Relaxed surfaces of Nb9N8Ir2 (R3m)

Miller indices refer to the conventional cell with roughly a = 2.9 Å, c = 88.8 Å. A slab's termination, or an adsorbate's site, needn't be the most stable one. Unless it was free, the lattice is the bulk crystal's, which may come from another functional.

A (0001) slab (2 Ir, 8 N and 9 Nb atoms), relaxed in r2SCAN:
19
Lattice="2.933 0 0 -1.4665 2.5401 0 0 0 42.1055" pbc="T T F"
Ir 0 0 7.46
Nb 0 1.693 9.531
N 0 0 11.006
Nb 0 1.693 12.42
N 0 0 13.871
Nb 0 1.693 15.304
N 0 0 16.748
Nb 0 1.693 18.186
N 0 0 19.627
Nb 0 1.693 21.068
N 0 0 22.508
Nb 0 1.693 23.95
N 0 0 25.387
Nb 0 1.693 26.832
N 0 0 28.265
Nb 0 1.693 29.715
N 0 0 31.129
Nb 0 1.693 32.604
Ir 0 0 34.675

A (0001) slab with F added as an adsorbate (1 F, 14 Ir, 56 N and 63 Nb atoms), relaxed in r2SCAN with the first 70 atoms held:
134
Lattice="-1.4665 7.6203 0 -7.3326 2.5401 0 0 0 42.1055" pbc="T T F"
Ir 0 0 6.21
Ir -4.4 2.54 6.21
Ir -1.467 2.54 6.21
Ir -5.866 5.08 6.21
Ir -2.933 5.08 6.21
Ir -7.333 7.62 6.21
Ir -4.4 7.62 6.21
Nb -2.933 1.693 8.281
Nb -7.333 4.233 8.281
Nb -4.4 4.233 8.281
Nb -1.467 4.233 8.281
Nb -5.866 6.774 8.281
Nb -2.933 6.774 8.281
Nb -7.333 9.314 8.281
N 0 0 9.756
N -4.4 2.54 9.756
N -1.467 2.54 9.756
N -5.866 5.08 9.756
N -2.933 5.08 9.756
N -7.333 7.62 9.756
N -4.4 7.62 9.756
Nb -2.933 1.693 11.17
Nb -7.333 4.233 11.17
Nb -4.4 4.233 11.17
Nb -1.467 4.233 11.17
Nb -5.866 6.774 11.17
Nb -2.933 6.774 11.17
Nb -7.333 9.314 11.17
N 0 0 12.621
N -4.4 2.54 12.621
N -1.467 2.54 12.621
N -5.866 5.08 12.621
N -2.933 5.08 12.621
N -7.333 7.62 12.621
N -4.4 7.62 12.621
Nb -2.933 1.693 14.054
Nb -7.333 4.233 14.054
Nb -4.4 4.233 14.054
Nb -1.467 4.233 14.054
Nb -5.866 6.774 14.054
Nb -2.933 6.774 14.054
Nb -7.333 9.314 14.054
N 0 0 15.498
N -4.4 2.54 15.498
N -1.467 2.54 15.498
N -5.866 5.08 15.498
N -2.933 5.08 15.498
N -7.333 7.62 15.498
N -4.4 7.62 15.498
Nb -2.933 1.693 16.936
Nb -7.333 4.233 16.936
Nb -4.4 4.233 16.936
Nb -1.467 4.233 16.936
Nb -5.866 6.774 16.936
Nb -2.933 6.774 16.936
Nb -7.333 9.314 16.936
N 0 0 18.377
N -4.4 2.54 18.377
N -1.467 2.54 18.377
N -5.866 5.08 18.377
N -2.933 5.08 18.377
N -7.333 7.62 18.377
N -4.4 7.62 18.377
Nb -2.933 1.693 19.818
Nb -7.333 4.233 19.818
Nb -4.4 4.233 19.818
Nb -1.467 4.233 19.818
Nb -5.866 6.774 19.818
Nb -2.933 6.774 19.818
Nb -7.333 9.314 19.818
N 0 0 21.258
N -4.4 2.54 21.258
N -1.466 2.54 21.258
N -5.866 5.08 21.258
N -2.933 5.08 21.258
N -7.333 7.62 21.258
N -4.4 7.62 21.258
Nb -2.933 1.693 22.699
Nb -7.333 4.233 22.699
Nb -4.4 4.233 22.699
Nb -1.467 4.233 22.699
Nb -5.866 6.774 22.699
Nb -2.933 6.774 22.699
Nb -7.333 9.314 22.699
N 0 0 24.136
N -4.4 2.54 24.136
N -1.467 2.54 24.136
N -5.866 5.08 24.136
N -2.933 5.08 24.136
N -7.333 7.62 24.136
N -4.4 7.62 24.136
Nb -2.933 1.693 25.58
Nb -7.333 4.233 25.58
Nb -4.399 4.234 25.58
Nb -1.466 4.233 25.58
Nb -5.866 6.774 25.579
Nb -2.933 6.773 25.58
Nb -7.333 9.314 25.58
N 0 0 27.011
N -4.399 2.541 27.011
N -1.468 2.54 27.011
N -5.866 5.08 27.011
N -2.932 5.079 27.011
N -7.333 7.62 27.011
N -4.4 7.62 27.011
Nb -2.933 1.694 28.462
Nb -7.333 4.233 28.461
Nb -4.399 4.233 28.462
Nb -1.467 4.233 28.462
Nb -5.866 6.774 28.462
Nb -2.933 6.773 28.461
Nb -7.332 9.314 28.461
N 0 0 29.865
N -4.399 2.542 29.867
N -1.469 2.539 29.867
N -5.866 5.078 29.867
N -2.931 5.079 29.867
N -7.335 7.621 29.867
N -4.398 7.622 29.867
Nb -2.928 1.694 31.349
Nb -4.402 4.229 31.349
Nb -1.469 4.238 31.349
Nb -5.866 6.774 31.336
Nb -7.336 4.217 31.35
Nb -2.917 6.779 31.35
Nb -7.345 9.325 31.35
Ir 0 0 33.403
Ir -4.366 2.534 33.407
Ir -1.478 2.572 33.407
Ir -5.868 5.112 33.401
Ir -2.955 5.054 33.407
Ir -7.304 7.606 33.401
Ir -4.426 7.603 33.401
F 0 0 35.399

A (0001) slab with F added as an adsorbate (1 F, 14 Ir, 56 N and 63 Nb atoms), relaxed in r2SCAN with the first 70 atoms held:
134
Lattice="-1.4665 7.6203 0 -7.3326 2.5401 0 0 0 42.1055" pbc="T T F"
Ir 0 0 6.21
Ir -4.4 2.54 6.21
Ir -1.467 2.54 6.21
Ir -5.866 5.08 6.21
Ir -2.933 5.08 6.21
Ir -7.333 7.62 6.21
Ir -4.4 7.62 6.21
Nb -2.933 1.693 8.281
Nb -7.333 4.233 8.281
Nb -4.4 4.233 8.281
Nb -1.467 4.233 8.281
Nb -5.866 6.774 8.281
Nb -2.933 6.774 8.281
Nb -7.333 9.314 8.281
N 0 0 9.756
N -4.4 2.54 9.756
N -1.467 2.54 9.756
N -5.866 5.08 9.756
N -2.933 5.08 9.756
N -7.333 7.62 9.756
N -4.4 7.62 9.756
Nb -2.933 1.693 11.17
Nb -7.333 4.233 11.17
Nb -4.4 4.233 11.17
Nb -1.467 4.233 11.17
Nb -5.866 6.774 11.17
Nb -2.933 6.774 11.17
Nb -7.333 9.314 11.17
N 0 0 12.621
N -4.4 2.54 12.621
N -1.467 2.54 12.621
N -5.866 5.08 12.621
N -2.933 5.08 12.621
N -7.333 7.62 12.621
N -4.4 7.62 12.621
Nb -2.933 1.693 14.054
Nb -7.333 4.233 14.054
Nb -4.4 4.233 14.054
Nb -1.467 4.233 14.054
Nb -5.866 6.774 14.054
Nb -2.933 6.774 14.054
Nb -7.333 9.314 14.054
N 0 0 15.498
N -4.4 2.54 15.498
N -1.467 2.54 15.498
N -5.866 5.08 15.498
N -2.933 5.08 15.498
N -7.333 7.62 15.498
N -4.4 7.62 15.498
Nb -2.933 1.693 16.936
Nb -7.333 4.233 16.936
Nb -4.4 4.233 16.936
Nb -1.467 4.233 16.936
Nb -5.866 6.774 16.936
Nb -2.933 6.774 16.936
Nb -7.333 9.314 16.936
N 0 0 18.377
N -4.4 2.54 18.377
N -1.467 2.54 18.377
N -5.866 5.08 18.377
N -2.933 5.08 18.377
N -7.333 7.62 18.377
N -4.4 7.62 18.377
Nb -2.933 1.693 19.818
Nb -7.333 4.233 19.818
Nb -4.4 4.233 19.818
Nb -1.467 4.233 19.818
Nb -5.866 6.774 19.818
Nb -2.933 6.774 19.818
Nb -7.333 9.314 19.818
N 0 0 21.259
N -4.4 2.54 21.259
N -1.467 2.54 21.259
N -5.866 5.08 21.259
N -2.933 5.08 21.259
N -7.333 7.62 21.259
N -4.4 7.62 21.259
Nb -2.933 1.693 22.7
Nb -7.333 4.234 22.7
Nb -4.4 4.233 22.7
Nb -1.467 4.234 22.7
Nb -5.866 6.774 22.7
Nb -2.933 6.774 22.7
Nb -7.333 9.314 22.7
N 0 0 24.137
N -4.4 2.54 24.138
N -1.467 2.54 24.137
N -5.866 5.08 24.138
N -2.933 5.08 24.138
N -7.333 7.62 24.138
N -4.4 7.62 24.137
Nb -2.933 1.694 25.581
Nb -7.332 4.234 25.581
Nb -4.4 4.233 25.582
Nb -1.466 4.234 25.583
Nb -5.866 6.774 25.583
Nb -2.933 6.773 25.581
Nb -7.333 9.314 25.583
N 0.001 0 27.012
N -4.401 2.54 27.013
N -1.466 2.541 27.012
N -5.865 5.081 27.013
N -2.933 5.079 27.013
N -7.333 7.62 27.016
N -4.4 7.62 27.012
Nb -2.934 1.694 28.461
Nb -7.332 4.234 28.461
Nb -4.4 4.233 28.465
Nb -1.466 4.233 28.469
Nb -5.866 6.774 28.469
Nb -2.933 6.773 28.461
Nb -7.333 9.313 28.469
N 0 -0.001 29.868
N -4.402 2.541 29.873
N -1.466 2.541 29.868
N -5.864 5.082 29.873
N -2.933 5.078 29.873
N -7.333 7.62 29.881
N -4.4 7.62 29.868
Nb -2.937 1.694 31.335
Nb -7.33 4.237 31.335
Nb -2.932 6.77 31.335
Nb -4.4 4.233 31.354
Nb -1.464 4.219 31.366
Nb -5.855 6.782 31.366
Nb -7.346 9.319 31.366
Ir -0.075 0.047 33.403
Ir -4.388 2.544 33.408
Ir -1.47 2.452 33.403
Ir -5.868 5.068 33.408
Ir -2.943 5.088 33.408
Ir -7.333 7.62 33.41
Ir -4.321 7.661 33.403
F -1.467 0.847 35.215
